Relaxed structures from a DFT study of interstitial B at the Σ3 (112)[1-10] symmetric tilt grain boundary in L12 Al3Sc

They can include metastable forms and reference structures, such as a clean host or a free molecule. Learned potentials proposed many of the starting structures, and made any amorphous part.

A slab (Al180BSc60, net moment 0.8 μB), relaxed in r2SCAN with the first 40 atoms held:
241
Lattice="11.5587 7.0782 0 -11.5587 7.0782 0 0 0 37.88" pbc="T T F"
Sc -2.837 4.815 17.928
Sc 2.929 4.818 17.918
Sc -2.837 11.892 17.928
Sc 2.929 11.896 17.918
Al -5.735 4.847 17.97
Al 0.047 4.75 18.023
Al 5.824 4.847 17.97
Al 0.047 11.828 18.023
Al -9.948 7.14 18.99
Al -1.516 7.138 18.99
Al 1.611 7.14 18.99
Al 10.043 7.139 18.99
Al -7.164 7.185 18.992
Al -4.304 7.18 18.992
Al 4.395 7.185 18.992
Al 7.255 7.18 18.992
Sc 0.047 2.251 20.009
Sc 0.047 9.329 20.009
Al -7.126 4.617 20.231
Al -4.346 4.615 20.234
Al 4.433 4.617 20.231
Al 7.213 4.615 20.234
Al -1.445 4.704 20.295
Al 1.534 4.707 20.292
Al -1.445 11.782 20.295
Al 1.534 11.785 20.292
Sc -2.911 2.212 20.728
Sc 2.998 2.212 20.741
Al -5.736 9.197 20.747
Al 5.823 9.198 20.747
Sc -2.911 9.29 20.728
Sc 2.998 9.29 20.741
Al -7.139 6.947 21.748
Al 4.42 6.946 21.748
Al -10.132 7.026 21.709
Al -1.352 7.026 21.714
Al 1.427 7.026 21.709
Al 10.207 7.026 21.714
Al -4.331 6.947 21.751
Al 7.228 6.947 21.751
Al -2.56 7.115 6.483
Al 8.999 7.115 6.483
Al 0.109 0.629 6.585
Al 0.108 7.708 6.585
Al -5.493 7.108 6.699
Al 6.066 7.107 6.699
Al 1.718 2.564 7.124
Al 1.719 9.643 7.124
Al -1.658 2.514 7.182
Al -7.131 9.4 7.236
Al 4.428 9.399 7.236
Al -1.658 9.592 7.182
Al -4.277 9.435 7.282
Al 7.281 9.436 7.282
Sc -0.049 4.976 7.474
Sc -0.049 12.054 7.475
Al -5.76 4.739 7.983
Al 5.798 4.739 7.983
Sc 3.022 4.819 8.019
Sc 3.022 11.898 8.02
Sc -2.984 4.817 8.106
Sc -2.984 11.895 8.106
Al -10.012 7.201 8.794
Al 1.547 7.202 8.794
Al -7.165 7.206 8.936
Al -1.416 7.204 8.917
Al 4.394 7.205 8.936
Al 10.143 7.204 8.917
Al -4.236 7.225 9.044
Al 7.322 7.225 9.044
Sc 0.058 2.498 9.682
Al 2.951 2.456 9.707
Al 2.951 9.534 9.707
Sc 0.058 9.576 9.682
Al -2.844 2.46 9.78
Sc -5.725 9.546 9.846
Al -2.844 9.538 9.78
Sc 5.834 9.546 9.847
Al -1.357 4.87 10.49
Al 1.458 4.877 10.46
Al -1.357 11.948 10.49
Al 1.459 11.955 10.46
Al -7.194 4.842 10.571
Al -4.292 4.839 10.614
Al 4.365 4.842 10.57
Al 7.267 4.84 10.614
Al 0.062 0.139 11.379
Sc -8.628 7.207 11.43
Al 0.063 7.218 11.379
Sc 2.93 7.207 11.429
Al -5.739 7.195 11.454
Sc -2.831 7.193 11.476
Al 5.819 7.195 11.454
Sc 8.727 7.193 11.477
Al 1.485 2.496 12.232
Al 1.485 9.575 12.232
Al -1.378 2.487 12.254
Al -7.184 9.548 12.297
Al -4.282 9.548 12.312
Al 4.375 9.548 12.298
Al 7.276 9.548 12.313
Al -1.377 9.566 12.254
Sc -5.737 4.84 13.09
Al -2.826 4.826 13.089
Al 2.92 4.835 13.066
Sc 5.822 4.84 13.09
Sc 0.051 4.855 13.052
Al -2.826 11.904 13.088
Sc 0.051 11.933 13.053
Al 2.92 11.913 13.066
Al -10.071 7.218 13.93
Al -7.194 7.213 13.938
Al -1.385 7.216 13.943
Al 1.488 7.218 13.93
Al 4.365 7.213 13.938
Al 10.174 7.216 13.943
Al -4.278 7.213 13.951
Al 7.28 7.213 13.951
Sc -2.842 2.479 14.848
Al 0.047 2.481 14.798
Sc 2.936 2.484 14.835
Al -5.734 9.572 14.82
Sc -2.842 9.557 14.847
Al 0.048 9.559 14.799
Sc 2.936 9.562 14.835
Al 5.824 9.572 14.82
Al -7.185 4.87 15.548
Al 1.477 4.853 15.547
Al 4.374 4.87 15.547
Al 1.477 11.931 15.547
Al -1.383 4.85 15.555
Al -4.281 4.866 15.556
Al 7.277 4.866 15.556
Al -1.383 11.927 15.555
Sc -5.734 7.218 16.415
Sc 5.824 7.219 16.416
Sc 0.047 0.118 16.475
Al -8.611 7.219 16.456
Al -2.856 7.215 16.464
Sc 0.047 7.196 16.475
Al 2.948 7.218 16.455
Al 8.702 7.215 16.465
Al -1.448 2.396 17.455
Al 1.544 2.396 17.452
Al -1.448 9.473 17.455
Al 1.544 9.474 17.451
Al -7.155 9.507 17.561
Al -4.309 9.504 17.573
Al 4.402 9.506 17.562
Al 7.249 9.504 17.574
Al -2.857 4.57 22.625
Sc 0.044 4.61 22.644
Al 2.944 4.572 22.621
Al -2.857 11.657 22.627
Al 2.944 11.652 22.625
Sc -5.738 4.565 22.659
Sc 5.821 4.563 22.655
Sc 0.045 11.7 22.659
Al -1.382 2.22 23.297
Al 1.467 2.217 23.294
Al -1.384 9.304 23.284
Al 1.465 9.302 23.288
Al -7.178 9.281 23.356
Al -4.292 9.283 23.352
Al 4.383 9.283 23.357
Al 7.268 9.278 23.354
Sc -8.631 6.97 24.238
Al -5.735 6.967 24.234
Al 0.033 6.987 24.205
Sc 2.931 6.974 24.239
Al 5.831 6.965 24.234
Al 0.038 14.064 24.235
Sc -2.853 6.971 24.25
Sc 8.721 6.97 24.269
Al -7.179 4.61 25.115
Al -4.291 4.606 25.101
Al -1.401 4.607 25.083
Al 1.49 4.607 25.084
Al 4.38 4.609 25.101
Al 7.267 4.611 25.105
Al -1.403 11.692 25.1
Al 1.489 11.694 25.109
Al -2.837 2.235 25.9
Al 2.933 2.244 25.9
Sc 0.041 2.252 25.867
Sc -5.733 9.322 25.883
Al -2.848 9.32 25.891
Sc 0.031 9.327 25.856
Al 2.935 9.336 25.894
Sc 5.838 9.316 25.888
Al -7.147 6.963 26.735
Al -1.425 6.964 26.74
Al 1.46 6.969 26.702
Al 4.411 6.963 26.732
Al -10.111 6.974 26.753
Al -4.303 6.957 26.79
Al 7.279 6.96 26.806
Al 10.165 6.964 26.82
Sc -2.839 4.564 27.544
Al 0.04 4.571 27.642
Sc 2.933 4.621 27.575
Sc -2.844 11.641 27.563
Sc 2.932 11.709 27.632
Al -5.718 4.588 27.655
Al 5.839 4.592 27.653
Al 0.027 11.686 27.656
Al 1.472 2.285 28.428
Al -1.386 9.319 28.446
Al 4.414 9.341 28.415
Al -7.156 9.359 28.43
Al 1.45 9.361 28.38
Al -1.366 2.236 28.451
Al -4.318 9.31 28.458
Al 7.27 9.3 28.464
Al -8.617 7.13 28.979
Al 2.899 7.059 29.031
Sc 0.008 6.953 29.199
Al -2.886 6.873 29.291
Sc 5.793 6.956 29.348
Al 8.733 6.864 29.356
Sc -5.788 6.971 29.378
Sc 0.118 14.064 29.461
Al -7.015 4.495 30.187
Al 4.446 4.516 30.18
Al 7.299 4.55 30.194
Al -4.248 4.561 30.201
Al -1.435 4.61 30.163
Al 1.286 11.506 30.229
Al -1.443 11.617 30.23
Al 1.536 4.865 30.436
Sc 2.932 2.145 30.914
Sc -2.777 2.157 30.91
Al 0.094 2.546 30.928
B 1.654 7.223 30.93
Sc -2.846 9.181 30.905
Al 0.107 9.167 30.938
Sc 2.966 9.251 30.871
Al 5.884 9.39 30.939
Al -5.715 9.454 30.941
Al -8.673 6.18 31.354
Al 3.658 6.599 31.526

A slab (Al180BSc60, net moment 0.4 μB), relaxed in r2SCAN with the first 40 atoms held:
241
Lattice="11.5587 7.0782 0 -11.5587 7.0782 0 0 0 37.88" pbc="T T F"
Sc -2.837 4.815 17.928
Sc 2.929 4.818 17.918
Sc -2.837 11.892 17.928
Sc 2.929 11.896 17.918
Al -5.735 4.847 17.97
Al 0.047 4.75 18.023
Al 5.824 4.847 17.97
Al 0.047 11.828 18.023
Al -9.948 7.14 18.99
Al -1.516 7.138 18.99
Al 1.611 7.14 18.99
Al 10.043 7.139 18.99
Al -7.164 7.185 18.992
Al -4.304 7.18 18.992
Al 4.395 7.185 18.992
Al 7.255 7.18 18.992
Sc 0.047 2.251 20.009
Sc 0.047 9.329 20.009
Al -7.126 4.617 20.231
Al -4.346 4.615 20.234
Al 4.433 4.617 20.231
Al 7.213 4.615 20.234
Al -1.445 4.704 20.295
Al 1.534 4.707 20.292
Al -1.445 11.782 20.295
Al 1.534 11.785 20.292
Sc -2.911 2.212 20.728
Sc 2.998 2.212 20.741
Al -5.736 9.197 20.747
Al 5.823 9.198 20.747
Sc -2.911 9.29 20.728
Sc 2.998 9.29 20.741
Al -7.139 6.947 21.748
Al 4.42 6.946 21.748
Al -10.132 7.026 21.709
Al -1.352 7.026 21.714
Al 1.427 7.026 21.709
Al 10.207 7.026 21.714
Al -4.331 6.947 21.751
Al 7.228 6.947 21.751
Al -1.796 6.584 6.129
Al 8.977 7.121 6.476
Al 0.105 0.575 6.579
Al -5.582 7.115 6.741
Al 6.078 7.118 6.683
Al 0.381 7.75 6.667
Al 1.863 9.709 7.049
Al 1.711 2.532 7.14
B -3.405 7.482 7.1
Al -1.838 9.321 7.078
Al -1.628 2.519 7.179
Al -7.147 9.403 7.242
Al 4.494 9.431 7.26
Al -4.399 9.455 7.33
Al 7.302 9.452 7.29
Sc -0.074 11.97 7.44
Sc 0.044 4.946 7.627
Al -5.768 4.735 8.007
Sc 3.039 4.809 8.042
Al 5.799 4.778 8.016
Sc -2.998 4.908 8.031
Sc 3.03 11.942 8.023
Sc -2.982 11.857 8.071
Al -10.033 7.196 8.801
Al -1.508 7.218 8.812
Al 1.62 7.177 8.874
Al 4.428 7.212 8.939
Al 10.148 7.177 8.903
Al -7.166 7.212 8.981
Al 7.344 7.221 9.023
Al -4.327 7.234 9.096
Sc 0.04 9.537 9.619
Al 2.937 2.448 9.716
Sc 0.054 2.484 9.701
Al 2.963 9.543 9.691
Al -2.84 2.484 9.765
Al -2.865 9.533 9.768
Sc 5.853 9.546 9.859
Sc -5.761 9.577 9.889
Al -1.364 4.884 10.465
Al 1.469 4.863 10.489
Al -1.357 11.921 10.463
Al 1.452 11.933 10.451
Al -7.193 4.839 10.575
Al -4.291 4.845 10.595
Al 7.272 4.845 10.609
Al 4.361 4.85 10.597
Al 0.056 0.128 11.382
Sc -8.635 7.201 11.434
Al 0.064 7.214 11.369
Sc 2.94 7.212 11.438
Al -5.755 7.209 11.496
Sc -2.83 7.193 11.463
Al 5.829 7.196 11.454
Sc 8.733 7.193 11.467
Al 1.479 2.492 12.245
Al -1.376 9.557 12.233
Al 1.482 9.573 12.217
Al -1.384 2.488 12.252
Al -4.28 9.55 12.319
Al 7.284 9.549 12.313
Al -7.197 9.556 12.32
Al 4.379 9.551 12.297
Sc 0.048 11.927 13.045
Sc -5.737 4.839 13.089
Al -2.829 4.829 13.082
Al 2.92 4.839 13.08
Sc 5.827 4.842 13.094
Sc 0.043 4.856 13.052
Al -2.825 11.9 13.083
Al 2.917 11.906 13.063
Al -10.073 7.212 13.933
Al -7.201 7.212 13.946
Al -1.385 7.216 13.938
Al 1.482 7.221 13.925
Al 4.368 7.214 13.94
Al 10.175 7.213 13.938
Al -4.276 7.213 13.953
Al 7.286 7.214 13.951
Sc -2.84 2.48 14.845
Al 0.044 2.481 14.799
Sc 2.929 2.485 14.843
Al -5.736 9.571 14.825
Sc -2.839 9.557 14.843
Al 0.049 9.557 14.791
Sc 2.936 9.562 14.833
Al 5.827 9.573 14.82
Al -7.186 4.869 15.548
Al 1.473 4.855 15.549
Al 1.477 11.928 15.546
Al -4.281 4.866 15.555
Al -1.384 4.852 15.553
Al 4.375 4.87 15.551
Al 7.278 4.865 15.556
Al -1.382 11.925 15.552
Sc -5.734 7.217 16.419
Sc 5.825 7.219 16.417
Sc 0.046 0.115 16.475
Al -8.612 7.217 16.457
Al -2.856 7.215 16.462
Sc 0.046 7.197 16.474
Al 2.947 7.219 16.456
Al 8.703 7.215 16.464
Al 1.543 9.475 17.45
Al -1.449 2.395 17.456
Al 1.542 2.396 17.452
Al -1.449 9.474 17.453
Al -7.156 9.506 17.562
Al -4.309 9.503 17.572
Al 4.404 9.507 17.559
Al 7.25 9.504 17.573
Al -2.857 4.576 22.625
Al 2.944 4.574 22.623
Al -2.857 11.654 22.625
Al 2.943 11.652 22.623
Sc -5.739 4.563 22.656
Sc 0.046 4.615 22.652
Sc 5.819 4.563 22.656
Sc 0.046 11.694 22.652
Al -1.382 2.222 23.289
Al 1.465 2.219 23.291
Al -4.291 9.28 23.35
Al -1.382 9.3 23.289
Al 1.465 9.298 23.291
Al -7.175 9.281 23.356
Al 4.383 9.28 23.356
Al 7.268 9.28 23.35
Sc -8.63 6.973 24.237
Al -5.73 6.965 24.233
Al 0.036 6.984 24.223
Sc 2.929 6.973 24.237
Al 5.828 6.965 24.234
Al 0.036 14.062 24.223
Sc -2.843 6.971 24.262
Sc 8.715 6.971 24.262
Al -7.177 4.609 25.111
Al -4.294 4.61 25.101
Al -1.399 4.611 25.089
Al 1.488 4.612 25.1
Al 4.382 4.61 25.11
Al 7.265 4.611 25.101
Al -1.399 11.689 25.089
Al 1.488 11.69 25.101
Al -2.841 2.234 25.895
Sc 0.035 2.249 25.861
Al 2.933 2.243 25.913
Sc -5.723 9.32 25.879
Al -2.841 9.313 25.895
Sc 0.035 9.327 25.861
Al 2.933 9.321 25.915
Sc 5.836 9.319 25.879
Al -10.111 6.968 26.728
Al -7.14 6.962 26.731
Al 1.448 6.968 26.729
Al 4.418 6.963 26.732
Al -4.29 6.959 26.797
Al -1.398 6.962 26.791
Al 7.269 6.959 26.797
Al 10.16 6.962 26.791
Sc -2.843 4.563 27.541
Sc -2.844 11.641 27.541
Al -5.716 4.586 27.649
Al 0.029 4.587 27.64
Sc 2.933 4.627 27.607
Al 5.842 4.586 27.65
Al 0.028 11.665 27.639
Sc 2.933 11.706 27.609
Al -1.379 2.226 28.45
Al 1.448 2.274 28.439
Al -7.138 9.353 28.442
Al 1.449 9.351 28.44
Al 4.42 9.351 28.442
Al -4.306 9.302 28.455
Al -1.379 9.305 28.451
Al 7.253 9.302 28.456
Al -8.625 7.115 28.989
Al 2.934 7.111 28.993
Al -2.844 6.848 29.329
Al 8.715 6.848 29.329
Sc -5.774 6.953 29.366
Sc 0.089 6.952 29.364
Sc 5.785 6.953 29.367
Sc 0.089 14.031 29.363
Al -7.054 4.489 30.184
Al -4.26 4.541 30.177
Al -1.425 4.542 30.179
Al 1.369 4.493 30.178
Al 4.498 4.492 30.185
Al 7.297 4.541 30.177
Al -1.427 11.62 30.18
Al 1.363 11.569 30.177
Sc -2.839 2.107 30.911
Sc 2.938 2.114 30.922
Al 0.014 2.34 30.922
Sc -2.842 9.185 30.911
Sc 2.938 9.195 30.923
Al -5.702 9.418 30.928
Al 0.012 9.416 30.923
Al 5.859 9.416 30.929
Al -8.631 6.216 31.399
Al 2.926 6.221 31.408

A slab (Al180BSc60, net moment 0.2 μB), relaxed in r2SCAN with the first 40 atoms held:
241
Lattice="11.5587 7.0782 0 -11.5587 7.0782 0 0 0 37.88" pbc="T T F"
Sc -2.837 4.815 17.928
Sc 2.929 4.818 17.918
Sc -2.837 11.892 17.928
Sc 2.929 11.896 17.918
Al -5.735 4.847 17.97
Al 0.047 4.75 18.023
Al 5.824 4.847 17.97
Al 0.047 11.828 18.023
Al -9.948 7.14 18.99
Al -1.516 7.138 18.99
Al 1.611 7.14 18.99
Al 10.043 7.139 18.99
Al -7.164 7.185 18.992
Al -4.304 7.18 18.992
Al 4.395 7.185 18.992
Al 7.255 7.18 18.992
Sc 0.047 2.251 20.009
Sc 0.047 9.329 20.009
Al -7.126 4.617 20.231
Al -4.346 4.615 20.234
Al 4.433 4.617 20.231
Al 7.213 4.615 20.234
Al -1.445 4.704 20.295
Al 1.534 4.707 20.292
Al -1.445 11.782 20.295
Al 1.534 11.785 20.292
Sc -2.911 2.212 20.728
Sc 2.998 2.212 20.741
Al -5.736 9.197 20.747
Al 5.823 9.198 20.747
Sc -2.911 9.29 20.728
Sc 2.998 9.29 20.741
Al -7.139 6.947 21.748
Al 4.42 6.946 21.748
Al -10.132 7.026 21.709
Al -1.352 7.026 21.714
Al 1.427 7.026 21.709
Al 10.207 7.026 21.714
Al -4.331 6.947 21.751
Al 7.228 6.947 21.751
Al -2.506 7.034 6.435
Al 8.93 7.12 6.482
Al 0.069 0.565 6.582
Al -5.358 6.828 6.613
Al 0.13 7.684 6.578
Al 6.046 7.273 6.674
Al 1.722 2.475 7.123
Al -7.13 9.102 7.072
Al -4.292 9.222 7.107
Al 1.736 9.617 7.136
Al -1.64 2.496 7.203
Al -1.662 9.531 7.167
Al 4.445 9.463 7.227
B 5.78 3.605 7.305
Al 7.306 9.503 7.318
Sc 0.032 4.927 7.468
Sc -0.085 11.995 7.479
Sc 3.263 4.633 7.915
Al -5.753 4.698 8.035
Sc -3.172 11.78 7.962
Sc 3.014 11.883 8.026
Sc -2.959 4.808 8.127
Al 5.813 5.262 8.473
Al 1.585 7.13 8.753
Al -10.035 7.16 8.799
Al -7.126 7.155 8.932
Al -1.394 7.166 8.896
Al 10.123 7.164 8.905
Al 4.302 7.298 8.912
Al -4.247 7.21 9.026
Al 7.395 7.293 9.02
Al 2.953 2.401 9.685
Sc 0.065 2.468 9.685
Al -2.848 9.51 9.732
Sc 0.059 9.542 9.674
Al 2.936 9.545 9.722
Sc -5.732 9.624 9.728
Al -2.819 2.483 9.812
Sc 5.839 9.561 9.86
Al 1.489 4.861 10.407
Al -1.388 11.932 10.44
Al -1.33 4.856 10.49
Al 1.439 11.944 10.458
Al -7.196 4.84 10.582
Al -4.287 4.849 10.623
Al 4.302 4.836 10.646
Al 7.335 4.84 10.667
Al 0.059 0.119 11.376
Sc -8.634 7.192 11.425
Al -5.734 7.22 11.43
Al 0.07 7.2 11.37
Al 5.82 7.184 11.431
Sc -2.818 7.188 11.457
Sc 2.917 7.221 11.456
Sc 8.741 7.211 11.501
Al 1.504 2.493 12.219
Al -1.392 9.564 12.234
Al 1.475 9.571 12.232
Al -1.357 2.483 12.259
Al -7.174 9.544 12.275
Al -4.286 9.547 12.284
Al 4.38 9.547 12.307
Al 7.277 9.55 12.32
Sc 0.043 11.925 13.046
Sc -5.736 4.844 13.089
Al -2.82 4.826 13.084
Sc 0.06 4.849 13.052
Al 2.919 4.837 13.084
Sc 5.825 4.842 13.105
Al -2.823 11.905 13.097
Al 2.916 11.909 13.066
Al -10.069 7.213 13.927
Al -7.192 7.217 13.928
Al -4.278 7.217 13.936
Al -1.387 7.212 13.936
Al 1.484 7.215 13.935
Al 4.369 7.218 13.945
Al 7.278 7.22 13.957
Al 10.179 7.212 13.951
Sc -2.835 2.479 14.846
Al 0.053 2.478 14.801
Sc 2.939 2.484 14.83
Al -5.733 9.564 14.804
Sc -2.842 9.558 14.839
Al 0.044 9.555 14.797
Sc 2.933 9.561 14.834
Al 5.826 9.575 14.826
Al -7.183 4.869 15.548
Al 1.478 11.93 15.546
Al -1.383 4.849 15.553
Al 1.474 4.847 15.553
Al -4.28 4.867 15.553
Al 4.378 4.865 15.555
Al 7.274 4.861 15.56
Al -1.378 11.922 15.56
Sc -5.733 7.217 16.408
Sc 5.825 7.217 16.418
Sc 0.048 0.115 16.477
Al -8.609 7.219 16.454
Al -2.857 7.216 16.462
Sc 0.046 7.194 16.475
Al 2.95 7.218 16.456
Al 8.703 7.215 16.465
Al 1.544 9.474 17.45
Al -1.449 2.395 17.457
Al 1.545 2.396 17.45
Al -1.449 9.473 17.452
Al -7.154 9.506 17.558
Al -4.309 9.503 17.568
Al 4.403 9.507 17.562
Al 7.251 9.504 17.576
Al -2.857 4.576 22.625
Al 2.943 4.574 22.623
Al -2.857 11.655 22.625
Al 2.944 11.652 22.624
Sc -5.739 4.563 22.656
Sc 0.046 4.616 22.652
Sc 5.82 4.563 22.656
Sc 0.046 11.694 22.652
Al -1.382 2.222 23.289
Al 1.465 2.22 23.291
Al -4.291 9.28 23.35
Al -1.382 9.3 23.289
Al 1.465 9.298 23.291
Al -7.175 9.28 23.355
Al 4.383 9.28 23.356
Al 7.268 9.28 23.35
Sc -8.63 6.974 24.236
Al -5.73 6.965 24.233
Al 0.036 6.984 24.223
Sc 2.929 6.974 24.237
Al 5.828 6.965 24.233
Al 0.036 14.063 24.223
Sc -2.843 6.971 24.262
Sc 8.715 6.971 24.262
Al -7.178 4.61 25.111
Al -4.294 4.61 25.101
Al -1.4 4.611 25.089
Al 1.488 4.612 25.1
Al 4.381 4.61 25.11
Al 7.265 4.61 25.101
Al -1.399 11.689 25.089
Al 1.488 11.69 25.101
Al -2.841 2.235 25.895
Sc 0.035 2.25 25.861
Al 2.933 2.243 25.914
Sc -5.723 9.32 25.879
Al -2.841 9.313 25.895
Sc 0.035 9.328 25.861
Al 2.933 9.322 25.914
Sc 5.836 9.319 25.88
Al -10.111 6.968 26.728
Al -7.14 6.963 26.731
Al 1.448 6.968 26.729
Al 4.418 6.963 26.732
Al -4.29 6.959 26.797
Al -1.398 6.962 26.791
Al 7.269 6.959 26.797
Al 10.16 6.962 26.791
Sc -2.844 4.563 27.541
Sc -2.844 11.641 27.541
Al -5.717 4.586 27.65
Al 0.028 4.588 27.64
Sc 2.933 4.627 27.608
Al 5.842 4.586 27.65
Al 0.028 11.665 27.639
Sc 2.933 11.706 27.608
Al -1.38 2.226 28.45
Al 1.448 2.274 28.44
Al -7.138 9.353 28.442
Al 1.449 9.351 28.44
Al 4.42 9.351 28.442
Al -4.306 9.302 28.455
Al -1.379 9.305 28.45
Al 7.253 9.303 28.456
Al -8.625 7.114 28.989
Al 2.934 7.112 28.993
Al -2.844 6.848 29.329
Al 8.715 6.848 29.329
Sc -5.774 6.954 29.366
Sc 0.089 6.952 29.364
Sc 5.785 6.954 29.367
Sc 0.089 14.031 29.363
Al -7.056 4.489 30.184
Al -4.261 4.541 30.177
Al -1.426 4.542 30.179
Al 1.366 4.493 30.179
Al 4.5 4.491 30.186
Al 7.298 4.541 30.177
Al -1.426 11.62 30.18
Al 1.365 11.57 30.177
Sc -2.84 2.107 30.911
Sc 2.938 2.115 30.922
Al 0.013 2.339 30.922
Sc -2.841 9.185 30.911
Sc 2.938 9.194 30.923
Al -5.701 9.417 30.928
Al 0.013 9.417 30.923
Al 5.858 9.416 30.929
Al -8.631 6.218 31.401
Al 2.926 6.22 31.407
